Relaxed surfaces of SeSc4Bi3 (R-3m)

Miller indices refer to the conventional cell with roughly a = 4.1 Å, c = 40.6 Å. A slab's termination, or an adsorbate's site, needn't be the most stable one. Unless it was free, the lattice is the bulk crystal's, which may come from another functional.

A (01-18) slab (12 Bi, 16 Sc and 4 Se atoms), relaxed in r2SCAN with the first 16 atoms held:
32
Lattice="4.1447 0 0 0 16.6514 0 0 0 23.9551" pbc="T T F"
Sc 2.072 10.306 10.387
Bi 0 12.447 10.429
Bi 0 0.073 10.509
Se 0 8.398 10.509
Sc 2.072 14.581 10.466
Sc 2.072 2.216 10.552
Bi 0 4.35 10.589
Sc 2.072 6.49 10.631
Sc 0 8.243 13.324
Se 2.072 6.335 13.446
Bi 2.072 10.384 13.366
Sc 0 12.518 13.403
Bi 2.072 14.661 13.446
Sc 0 0.152 13.489
Bi 2.072 2.286 13.526
Sc 0 4.427 13.568
Bi 2.072 14.507 7.276
Bi 2.072 2.164 7.378
Bi 2.072 6.421 7.42
Sc 0 0.031 7.633
Se 2.072 10.398 7.583
Sc 0 12.394 7.629
Sc 0 4.283 7.727
Sc 0 8.455 7.895
Sc 2.072 6.278 16.061
Sc 2.072 10.451 16.228
Sc 2.072 2.339 16.326
Sc 2.072 14.703 16.322
Se 0 4.336 16.372
Bi 0 8.312 16.535
Bi 0 12.569 16.577
Bi 0 0.227 16.679

A (0 1 -1 11) slab (24 Bi, 32 Sc and 8 Se atoms), relaxed in r2SCAN:
64
Lattice="8.2893 0 0 2.0723 18.9438 0 0 0 25.2268" pbc="T T F"
Se 8.285 0.308 7.546
Bi 4.143 4.008 7.75
Bi 8.293 4.393 7.808
Sc 1.78 2.206 8.035
Sc 6.509 2.212 8.036
Bi 4.154 8.427 8.392
Bi 8.279 8.352 8.419
Sc 2.167 6.271 8.537
Sc 6.121 6.265 8.526
Sc 2.044 10.444 9.048
Bi 8.282 12.575 9.145
Sc 6.243 10.415 9.23
Bi 4.15 12.551 9.152
Sc 2.081 14.469 10.037
Sc 6.208 14.445 10.061
Se 4.157 16.373 10.141
Se 8.276 16.371 10.143
Sc 2.068 18.372 10.125
Sc 6.219 18.117 10.591
Bi 2.125 1.438 10.761
Bi 6.163 1.444 10.762
Sc 4.138 3.652 10.851
Sc 8.297 3.661 10.924
Bi 6.215 5.749 11.369
Bi 2.075 5.752 11.382
Sc 4.158 7.893 11.462
Sc 8.276 7.898 11.459
Bi 2.074 9.995 11.845
Bi 6.216 9.957 12.089
Sc 4.155 12.107 12.278
Sc 8.281 12.105 12.277
Se 2.072 13.958 12.599
Se 6.218 13.955 12.628
Sc 4.134 15.806 12.949
Sc 8.298 15.808 12.95
Bi 2.073 17.956 13.138
Bi 6.215 17.918 13.382
Sc 2.059 1.076 13.765
Sc 6.23 1.07 13.768
Bi 4.142 3.217 13.844
Bi 8.291 3.22 13.858
Sc 6.209 5.308 14.303
Sc 2.079 5.317 14.376
Bi 4.092 7.531 14.466
Bi 8.343 7.525 14.465
Sc 2.071 9.796 14.636
Sc 6.221 9.54 15.102
Se 4.132 11.54 15.086
Se 8.302 11.542 15.084
Sc 6.209 13.444 15.19
Sc 2.082 13.468 15.166
Sc 2.047 17.497 15.996
Bi 8.297 15.338 16.082
Bi 4.14 15.362 16.075
Sc 6.245 17.468 16.179
Sc 4.05 2.698 16.69
Sc 8.385 2.704 16.701
Bi 2.063 0.542 16.834
Bi 6.227 0.617 16.807
Sc 4.437 6.763 17.192
Sc 7.997 6.757 17.191
Bi 6.214 4.576 17.418
Bi 2.074 4.961 17.477
Se 6.222 8.661 17.68

A (01-15) slab (24 Bi, 32 Sc and 8 Se atoms), relaxed in r2SCAN:
64
Lattice="8.2893 0 0 2.0723 14.8808 0 0 0 28.0463" pbc="T T F"
Se 2.069 14.531 7.699
Bi 6.215 11.018 8.051
Bi 2.076 10.648 8.181
Sc 3.891 12.789 8.373
Sc 8.543 12.783 8.371
Bi 6.224 6.638 8.814
Bi 2.066 6.705 8.782
Sc 4.244 8.784 8.813
Sc 8.19 8.795 8.815
Bi 2.117 2.509 9.632
Bi 6.172 2.536 9.64
Sc 4.116 4.7 9.624
Sc 8.32 4.666 9.598
Sc 8.278 0.556 10.251
Sc 4.153 0.548 10.552
Se 4.147 13.461 10.897
Se 8.287 13.459 10.895
Sc 6.216 11.566 11.224
Sc 2.073 11.565 11.315
Bi 4.152 9.458 11.595
Bi 8.282 9.459 11.597
Sc 2.073 7.324 11.803
Sc 6.216 7.344 11.891
Bi 8.289 5.283 12.428
Bi 4.145 5.289 12.453
Sc 2.066 3.151 12.662
Sc 6.223 3.152 12.667
Bi 8.289 1.096 13.205
Bi 4.146 1.114 13.34
Sc 4.128 13.841 13.598
Sc 8.307 13.84 13.596
Se 6.217 11.996 13.984
Se 2.072 11.994 14.062
Sc 4.162 10.149 14.448
Sc 8.272 10.15 14.45
Bi 2.071 7.995 14.706
Bi 6.218 8.013 14.842
Sc 4.151 5.958 15.384
Sc 8.283 5.957 15.379
Bi 2.072 3.82 15.593
Bi 6.218 3.826 15.618
Sc 4.144 1.784 16.243
Sc 8.29 1.765 16.155
Bi 8.297 14.531 16.449
Bi 4.137 14.532 16.452
Sc 6.216 12.425 16.732
Sc 2.074 12.424 16.822
Se 4.143 10.529 17.149
Se 8.291 10.531 17.151
Sc 2.064 8.561 17.494
Sc 6.228 8.553 17.795
Sc 2.101 4.408 18.422
Sc 6.187 4.443 18.449
Bi 4.1 6.6 18.414
Bi 8.334 6.572 18.406
Sc 1.973 0.325 19.233
Sc 6.316 0.314 19.231
Bi 8.282 2.471 19.233
Bi 4.151 2.404 19.264
Sc 4.399 11.201 19.673
Sc 8.036 11.207 19.675
Bi 6.214 13.342 19.865
Bi 2.074 12.972 19.996
Se 6.221 9.459 20.348
